Relaxed structures: Rb2LiAs

Films of Rb2LiAs with (010) faces were cut to different thicknesses. Each has the bulk's composition, and bare surfaces. Indices refer to the conventional cell of the ordered crystal (Cmcm). The in-plane lattice was held at the bulk's, and all atoms relaxed.

The (010) surface of Rb2LiAs (Cmcm), 8.2 Å film, relaxed in PBEsol (GPAW):
16
Lattice="6.14 0 0 0 10.4903 0 0 0 21.0029" pbc="T T F"
Rb 4.605 2.47 6.724
Rb 4.605 8.02 6.724
As 4.605 5.245 8.304
As 4.605 0 8.98
Rb 1.535 2.219 9.236
Rb 1.535 8.271 9.236
Li 0.136 5.245 10.003
Li 2.933 5.245 10.003
Li 3.206 0 11
Li 6.003 0 11
Rb 4.605 3.026 11.767
Rb 4.605 7.465 11.767
As 1.535 5.245 12.023
As 1.535 0 12.699
Rb 1.535 2.775 14.279
Rb 1.535 7.715 14.279

The (010) surface of Rb2LiAs (Cmcm), 12.3 Å film, relaxed in PBEsol (GPAW):
24
Lattice="6.14 0 0 0 10.4903 0 0 0 25.0937" pbc="T T F"
Rb 4.605 2.188 6.508
Rb 4.605 8.302 6.508
As 4.605 5.245 6.873
Li 0.136 5.245 8.6
Li 2.934 5.245 8.6
Rb 1.535 1.91 9.652
Rb 1.535 8.58 9.652
As 4.605 0 10.499
As 1.535 5.245 10.645
Rb 4.605 3.516 11.349
Rb 4.605 6.974 11.349
Li 0 0 12.547
Li 3.07 0 12.547
Rb 1.535 3.516 13.745
Rb 1.535 6.974 13.745
As 4.605 5.245 14.448
As 1.535 0 14.595
Rb 4.605 1.91 15.442
Rb 4.605 8.58 15.442
Li 3.206 5.245 16.494
Li 6.004 5.245 16.494
As 1.535 5.245 18.22
Rb 1.535 2.188 18.586
Rb 1.535 8.302 18.586

The (010) surface of Rb2LiAs (Cmcm), 16.4 Å film, relaxed in PBEsol (GPAW):
32
Lattice="6.14 0 0 0 10.4903 0 0 0 29.1845" pbc="T T F"
Rb 4.605 2.147 6.836
Rb 4.605 8.343 6.836
As 4.605 5.245 7.216
Li 0.137 5.245 8.912
Li 2.933 5.245 8.912
Rb 1.535 2.003 9.569
Rb 1.535 8.487 9.569
As 4.605 0 9.969
As 1.535 5.245 10.958
Rb 4.605 3.455 11.482
Rb 4.605 7.035 11.482
Li 3.116 0 12.049
Li 6.094 0 12.049
Rb 1.535 3.53 13.904
Rb 1.535 6.96 13.904
As 1.535 0 13.982
As 4.605 5.245 15.203
Rb 4.605 1.715 15.281
Rb 4.605 8.775 15.281
Li 0.046 5.245 17.136
Li 3.024 5.245 17.136
Rb 1.535 1.79 17.702
Rb 1.535 8.7 17.702
As 4.605 0 18.226
As 1.535 5.245 19.215
Rb 4.605 3.242 19.615
Rb 4.605 7.248 19.615
Li 3.207 0 20.272
Li 6.003 0 20.272
As 1.535 0 21.969
Rb 1.535 3.098 22.348
Rb 1.535 7.393 22.348

The (010) surface of Rb2LiAs (Cmcm), 20.5 Å film, relaxed in PBEsol (GPAW):
40
Lattice="6.14 0 0 0 10.4903 0 0 0 33.2753" pbc="T T F"
Rb 4.605 2.144 6.742
Rb 4.605 8.346 6.742
As 4.605 5.245 6.975
Li 0.118 5.245 8.72
Li 2.952 5.245 8.72
Rb 1.535 1.953 9.605
Rb 1.535 8.537 9.605
As 4.605 0 10.243
As 1.535 5.245 10.751
Rb 4.605 3.5 11.436
Rb 4.605 6.991 11.436
Li 3.093 0 12.323
Li 6.117 0 12.323
Rb 1.535 3.513 13.74
Rb 1.535 6.977 13.74
As 1.535 0 14.321
As 4.605 5.245 14.704
Rb 4.605 1.77 15.481
Rb 4.605 8.72 15.481
Li 0 5.245 16.638
Li 3.07 5.245 16.638
Rb 1.535 1.77 17.795
Rb 1.535 8.72 17.795
As 1.535 5.245 18.572
As 4.605 0 18.955
Rb 4.605 3.513 19.535
Rb 4.605 6.977 19.535
Li 0.023 0 20.952
Li 3.047 0 20.952
Rb 1.535 3.5 21.839
Rb 1.535 6.991 21.839
As 4.605 5.245 22.525
As 1.535 0 23.032
Rb 4.605 1.953 23.671
Rb 4.605 8.537 23.671
Li 3.188 5.245 24.555
Li 6.022 5.245 24.555
As 1.535 5.245 26.3
Rb 1.535 2.144 26.533
Rb 1.535 8.346 26.533
